Relaxed structures from a DFT study of CH3CCHC adsorbed on Al-terminated θ-CuAl2(001)

They can include metastable forms and reference structures, such as a clean host or a free molecule. Learned potentials proposed many of the starting structures, and made any amorphous part.

A slab (Al64C4Cu24H4), relaxed in rev-vdW-DF2 with the first 48 atoms held:
96
Lattice="12.0884 0 0 0 12.0884 0 0 0 25" pbc="T T F"
Al 3.979 0.957 6
Al 10.023 0.957 6
Al 0.957 2.065 6
Al 7.001 2.065 6
Al 5.088 3.979 6
Al 11.132 3.979 6
Al 2.065 5.088 6
Al 8.11 5.088 6
Al 3.979 7.001 6
Al 10.023 7.001 6
Al 0.957 8.11 6
Al 7.001 8.11 6
Al 5.088 10.023 6
Al 11.132 10.023 6
Al 2.065 11.132 6
Al 8.11 11.132 6
Cu 0 0 7.218
Cu 6.044 0 7.218
Cu 3.022 3.022 7.218
Cu 9.066 3.022 7.218
Cu 0 6.044 7.218
Cu 6.044 6.044 7.218
Cu 3.022 9.066 7.218
Cu 9.066 9.066 7.218
Al 2.065 0.957 8.435
Al 8.11 0.957 8.435
Al 5.088 2.065 8.435
Al 11.132 2.065 8.435
Al 0.957 3.979 8.435
Al 7.001 3.979 8.435
Al 3.979 5.088 8.435
Al 10.023 5.088 8.435
Al 2.065 7.001 8.435
Al 8.11 7.001 8.435
Al 5.088 8.11 8.435
Al 11.132 8.11 8.435
Al 0.957 10.023 8.435
Al 7.001 10.023 8.435
Al 3.979 11.132 8.435
Al 10.023 11.132 8.435
Cu 0 0 9.653
Cu 6.044 0 9.653
Cu 3.022 3.022 9.653
Cu 9.066 3.022 9.653
Cu 0 6.044 9.653
Cu 6.044 6.044 9.653
Cu 3.022 9.066 9.653
Cu 9.066 9.066 9.653
Al 10.021 0.962 10.831
Al 0.966 2.054 10.823
Al 7.004 2.089 10.795
Al 5.112 3.981 10.795
Al 11.156 3.955 10.77
Al 2.102 5.1 10.8
Al 3.984 6.999 10.831
Al 0.94 8.108 10.778
Al 6.977 8.134 10.77
Al 5.076 10.032 10.823
Al 11.13 10.006 10.779
Al 8.122 11.168 10.8
Al 3.979 0.957 10.855
Al 8.1 5.077 10.895
Al 10.025 7.002 10.858
Al 2.053 11.119 10.878
Cu 6.036 0.036 12.133
Cu 3.059 3.014 12.133
Cu 9.057 3.048 12.142
Cu 6.07 6.035 12.142
Cu 0.02 6.055 12.087
Cu 9.076 9.086 12.087
Cu 2.956 9.061 12.163
Cu 12.083 12.022 12.163
Al 2.091 0.924 13.129
Al 8.11 0.976 13.137
Al 11.187 2.088 13.105
Al 5.333 2.31 13.053
Al 0.958 3.963 13.094
Al 10.124 5.009 13.113
Al 3.997 5.089 13.137
Al 2.102 6.928 13.109
Al 8.032 7.101 13.111
Al 5.11 8.165 13.105
Al 0.58 9.646 13.078
Al 6.984 10.024 13.094
Al 3.946 11.158 13.129
Al 9.95 11.168 13.109
Al 7.196 4.173 13.588
Al 10.758 7.736 13.605
C 9.445 6.422 14.345
C 7.823 4.811 15.387
C 8.791 5.777 15.495
H 9.101 6.096 16.506
C 7.209 4.211 16.626
H 7.362 3.118 16.668
H 6.115 4.362 16.651
H 7.63 4.647 17.548

A slab (Al64C4Cu24H4), relaxed in rev-vdW-DF2 with the first 48 atoms held:
96
Lattice="12.0884 0 0 0 12.0884 0 0 0 25" pbc="T T F"
Al 3.979 0.957 6
Al 10.023 0.957 6
Al 0.957 2.065 6
Al 7.001 2.065 6
Al 5.088 3.979 6
Al 11.132 3.979 6
Al 2.065 5.088 6
Al 8.11 5.088 6
Al 3.979 7.001 6
Al 10.023 7.001 6
Al 0.957 8.11 6
Al 7.001 8.11 6
Al 5.088 10.023 6
Al 11.132 10.023 6
Al 2.065 11.132 6
Al 8.11 11.132 6
Cu 0 0 7.218
Cu 6.044 0 7.218
Cu 3.022 3.022 7.218
Cu 9.066 3.022 7.218
Cu 0 6.044 7.218
Cu 6.044 6.044 7.218
Cu 3.022 9.066 7.218
Cu 9.066 9.066 7.218
Al 2.065 0.957 8.435
Al 8.11 0.957 8.435
Al 5.088 2.065 8.435
Al 11.132 2.065 8.435
Al 0.957 3.979 8.435
Al 7.001 3.979 8.435
Al 3.979 5.088 8.435
Al 10.023 5.088 8.435
Al 2.065 7.001 8.435
Al 8.11 7.001 8.435
Al 5.088 8.11 8.435
Al 11.132 8.11 8.435
Al 0.957 10.023 8.435
Al 7.001 10.023 8.435
Al 3.979 11.132 8.435
Al 10.023 11.132 8.435
Cu 0 0 9.653
Cu 6.044 0 9.653
Cu 3.022 3.022 9.653
Cu 9.066 3.022 9.653
Cu 0 6.044 9.653
Cu 6.044 6.044 9.653
Cu 3.022 9.066 9.653
Cu 9.066 9.066 9.653
Al 3.978 0.948 10.832
Al 10.012 0.97 10.846
Al 0.934 2.053 10.79
Al 6.989 2.072 10.783
Al 5.087 3.981 10.819
Al 11.135 3.954 10.778
Al 8.124 5.114 10.794
Al 10.025 6.99 10.807
Al 0.962 8.101 10.827
Al 7.002 8.139 10.792
Al 5.106 10.03 10.802
Al 11.143 10.005 10.796
Al 2.086 11.137 10.816
Al 2.066 5.08 10.865
Al 3.986 7.007 10.863
Al 8.106 11.132 10.896
Cu 9.069 3.042 12.072
Cu 0.01 5.97 12.146
Cu 6.045 6.084 12.133
Cu 3.064 9.061 12.15
Cu 9.08 9.073 12.101
Cu 12.069 12.065 12.107
Cu 2.964 3.014 12.154
Cu 6.076 12.072 12.171
Al 2.051 0.907 13.122
Al 5.109 2.128 13.098
Al 0.632 3.642 13.068
Al 6.989 3.989 13.094
Al 3.954 5.112 13.125
Al 9.991 5.088 13.121
Al 2.096 6.963 13.127
Al 8.156 6.985 13.098
Al 11.164 8.073 13.119
Al 5.356 8.368 13.061
Al 0.917 9.967 13.102
Al 3.952 11.169 13.12
Al 7.973 1.14 13.203
Al 10.041 11.046 13.21
Al 10.787 1.771 13.529
Al 7.241 10.208 13.536
C 9.457 0.546 14.344
C 8.445 10.486 15.154
C 9.291 11.575 15.334
H 8.668 8.399 15.707
C 8.449 9.38 16.175
H 9.932 11.587 16.234
H 7.46 9.269 16.652
H 9.198 9.543 16.968

A slab (Al64C4Cu24H4), relaxed in rev-vdW-DF2 with the first 48 atoms held:
96
Lattice="12.0884 0 0 0 12.0884 0 0 0 25" pbc="T T F"
Al 3.979 0.957 6
Al 10.023 0.957 6
Al 0.957 2.065 6
Al 7.001 2.065 6
Al 5.088 3.979 6
Al 11.132 3.979 6
Al 2.065 5.088 6
Al 8.11 5.088 6
Al 3.979 7.001 6
Al 10.023 7.001 6
Al 0.957 8.11 6
Al 7.001 8.11 6
Al 5.088 10.023 6
Al 11.132 10.023 6
Al 2.065 11.132 6
Al 8.11 11.132 6
Cu 0 0 7.218
Cu 6.044 0 7.218
Cu 3.022 3.022 7.218
Cu 9.066 3.022 7.218
Cu 0 6.044 7.218
Cu 6.044 6.044 7.218
Cu 3.022 9.066 7.218
Cu 9.066 9.066 7.218
Al 2.065 0.957 8.435
Al 8.11 0.957 8.435
Al 5.088 2.065 8.435
Al 11.132 2.065 8.435
Al 0.957 3.979 8.435
Al 7.001 3.979 8.435
Al 3.979 5.088 8.435
Al 10.023 5.088 8.435
Al 2.065 7.001 8.435
Al 8.11 7.001 8.435
Al 5.088 8.11 8.435
Al 11.132 8.11 8.435
Al 0.957 10.023 8.435
Al 7.001 10.023 8.435
Al 3.979 11.132 8.435
Al 10.023 11.132 8.435
Cu 0 0 9.653
Cu 6.044 0 9.653
Cu 3.022 3.022 9.653
Cu 9.066 3.022 9.653
Cu 0 6.044 9.653
Cu 6.044 6.044 9.653
Cu 3.022 9.066 9.653
Cu 9.066 9.066 9.653
Al 10.008 0.93 10.794
Al 0.958 2.063 10.819
Al 6.998 2.09 10.778
Al 5.11 3.991 10.79
Al 11.143 3.972 10.783
Al 2.067 5.096 10.832
Al 8.121 5.075 10.847
Al 3.959 6.995 10.816
Al 0.938 8.102 10.802
Al 6.989 8.128 10.796
Al 5.082 10.032 10.827
Al 11.131 9.993 10.792
Al 8.107 11.143 10.808
Al 3.978 0.964 10.865
Al 10.027 7.001 10.896
Al 2.058 11.126 10.862
Cu 6.035 0.074 12.146
Cu 9.063 3.003 12.072
Cu 6.063 6.067 12.107
Cu 2.981 9.072 12.149
Cu 9.053 9.06 12.102
Cu -0.001 12.049 12.133
Cu 3.08 3.03 12.155
Cu 12.058 6.06 12.169
Al 2.091 0.933 13.125
Al 8.141 0.957 13.122
Al 11.143 2.054 13.095
Al 5.414 2.404 13.069
Al 0.936 3.916 13.098
Al 3.992 5.138 13.122
Al 2.091 6.965 13.121
Al 5.127 8.165 13.102
Al 0.69 9.766 13.061
Al 6.969 10.059 13.119
Al 9.976 11.148 13.098
Al 3.949 11.17 13.127
Al 10.162 4.904 13.204
Al 8.092 7.085 13.207
Al 7.348 4.276 13.532
Al 10.896 7.924 13.534
C 8.679 5.501 14.345
C 9.7 7.645 15.157
C 8.851 6.559 15.336
H 9.492 9.732 15.717
H 8.213 6.547 16.238
C 9.705 8.748 16.181
H 10.695 8.851 16.657
H 8.955 8.586 16.974

A slab (Al64C4Cu24H4), relaxed in rev-vdW-DF2 with the first 48 atoms held:
96
Lattice="12.0884 0 0 0 12.0884 0 0 0 25" pbc="T T F"
Al 3.979 0.957 6
Al 10.023 0.957 6
Al 0.957 2.065 6
Al 7.001 2.065 6
Al 5.088 3.979 6
Al 11.132 3.979 6
Al 2.065 5.088 6
Al 8.11 5.088 6
Al 3.979 7.001 6
Al 10.023 7.001 6
Al 0.957 8.11 6
Al 7.001 8.11 6
Al 5.088 10.023 6
Al 11.132 10.023 6
Al 2.065 11.132 6
Al 8.11 11.132 6
Cu 0 0 7.218
Cu 6.044 0 7.218
Cu 3.022 3.022 7.218
Cu 9.066 3.022 7.218
Cu 0 6.044 7.218
Cu 6.044 6.044 7.218
Cu 3.022 9.066 7.218
Cu 9.066 9.066 7.218
Al 2.065 0.957 8.435
Al 8.11 0.957 8.435
Al 5.088 2.065 8.435
Al 11.132 2.065 8.435
Al 0.957 3.979 8.435
Al 7.001 3.979 8.435
Al 3.979 5.088 8.435
Al 10.023 5.088 8.435
Al 2.065 7.001 8.435
Al 8.11 7.001 8.435
Al 5.088 8.11 8.435
Al 11.132 8.11 8.435
Al 0.957 10.023 8.435
Al 7.001 10.023 8.435
Al 3.979 11.132 8.435
Al 10.023 11.132 8.435
Cu 0 0 9.653
Cu 6.044 0 9.653
Cu 3.022 3.022 9.653
Cu 9.066 3.022 9.653
Cu 0 6.044 9.653
Cu 6.044 6.044 9.653
Cu 3.022 9.066 9.653
Cu 9.066 9.066 9.653
Al 10.009 0.914 10.813
Al 3.948 0.958 10.759
Al 7.001 2.039 10.827
Al 0.96 2.05 10.816
Al 5.123 3.933 10.783
Al 11.158 3.958 10.807
Al 2.089 5.109 10.791
Al 8.165 5.089 10.808
Al 3.997 6.978 10.772
Al 6.978 8.099 10.838
Al 0.946 8.157 10.817
Al 5.098 10.018 10.772
Al 11.115 10.021 10.8
Al 2.049 11.125 10.836
Al 10.038 7.034 10.873
Al 8.095 11.11 10.865
Cu 3.008 3.047 12.085
Cu 9.099 2.98 12.112
Cu 6.112 5.954 12.095
Cu 0 6.08 12.13
Cu 3.116 9.016 12.079
Cu 6.018 12.063 12.138
Cu 8.985 9.063 12.22
Cu 0.046 12.018 12.165
Al 2.135 6.855 13.035
Al 8.131 0.91 13.128
Al 11.171 2.047 13.103
Al 5.045 2.077 13.137
Al 6.992 3.849 13.085
Al 0.908 3.967 13.089
Al 4.046 4.978 13.131
Al 10.067 5.034 13.147
Al 8.21 6.855 13.084
Al 11.326 8.35 13.07
Al 6.66 9.85 13.053
Al 9.993 11.159 13.127
Al 3.845 11.522 13.064
Al 1.896 1.197 13.277
Al 4.846 7.614 13.285
Al 1.187 10.146 13.468
C 3.097 9.852 13.931
C 5.427 9.02 14.589
C 4.153 9.66 14.838
H 7.22 8.222 15.574
C 6.291 8.76 15.827
H 3.995 10.01 15.876
H 6.591 9.7 16.323
H 5.756 8.148 16.572

A slab (Al64C4Cu24H4), relaxed in rev-vdW-DF2 with the first 48 atoms held:
96
Lattice="12.0884 0 0 0 12.0884 0 0 0 25" pbc="T T F"
Al 3.979 0.957 6
Al 10.023 0.957 6
Al 0.957 2.065 6
Al 7.001 2.065 6
Al 5.088 3.979 6
Al 11.132 3.979 6
Al 2.065 5.088 6
Al 8.11 5.088 6
Al 3.979 7.001 6
Al 10.023 7.001 6
Al 0.957 8.11 6
Al 7.001 8.11 6
Al 5.088 10.023 6
Al 11.132 10.023 6
Al 2.065 11.132 6
Al 8.11 11.132 6
Cu 0 0 7.218
Cu 6.044 0 7.218
Cu 3.022 3.022 7.218
Cu 9.066 3.022 7.218
Cu 0 6.044 7.218
Cu 6.044 6.044 7.218
Cu 3.022 9.066 7.218
Cu 9.066 9.066 7.218
Al 2.065 0.957 8.435
Al 8.11 0.957 8.435
Al 5.088 2.065 8.435
Al 11.132 2.065 8.435
Al 0.957 3.979 8.435
Al 7.001 3.979 8.435
Al 3.979 5.088 8.435
Al 10.023 5.088 8.435
Al 2.065 7.001 8.435
Al 8.11 7.001 8.435
Al 5.088 8.11 8.435
Al 11.132 8.11 8.435
Al 0.957 10.023 8.435
Al 7.001 10.023 8.435
Al 3.979 11.132 8.435
Al 10.023 11.132 8.435
Cu 0 0 9.653
Cu 6.044 0 9.653
Cu 3.022 3.022 9.653
Cu 9.066 3.022 9.653
Cu 0 6.044 9.653
Cu 6.044 6.044 9.653
Cu 3.022 9.066 9.653
Cu 9.066 9.066 9.653
Al 6.989 2.062 10.781
Al 5.085 3.965 10.81
Al 11.138 3.975 10.795
Al 2.051 5.097 10.82
Al 3.971 6.968 10.781
Al 10 6.986 10.843
Al 0.942 8.142 10.779
Al 7.011 8.063 10.838
Al 5.13 9.963 10.752
Al 11.153 10.057 10.836
Al 2.088 11.138 10.779
Al 8.151 11.15 10.835
Al 3.99 0.94 10.873
Al 10.05 0.985 10.859
Al 0.965 2.082 10.864
Al 8.089 5.069 10.867
Cu 3.029 9.012 12.029
Cu 3.037 2.99 12.063
Cu 9.037 3.026 12.146
Cu 0 6.088 12.129
Cu 6.046 12.026 12.126
Cu 0.067 0.07 12.186
Cu 6.018 5.965 12.172
Cu 9.097 9.07 12.156
Al 8.08 0.95 13.141
Al 11.215 2.228 13.101
Al 6.778 3.727 13.063
Al 10.024 5.09 13.137
Al 8.157 6.935 13.126
Al 2.035 7.1 13.119
Al 11.31 8.302 13.063
Al 6.909 9.864 13.057
Al 4.05 10.903 13.083
Al 9.995 11.229 13.115
Al 3.89 5.214 13.235
Al 5.002 8.014 13.163
Al 1.152 10.157 13.218
Al 2.283 0.824 13.253
Al 0.928 4.141 13.307
Al 4.95 1.804 13.387
C 2.762 3.743 13.956
C 3.515 1.545 14.873
C 2.994 2.837 15.027
H 4.013 11.739 15.83
H 2.729 3.18 16.045
C 3.778 0.695 16.102
H 4.638 1.077 16.678
H 2.908 0.664 16.779
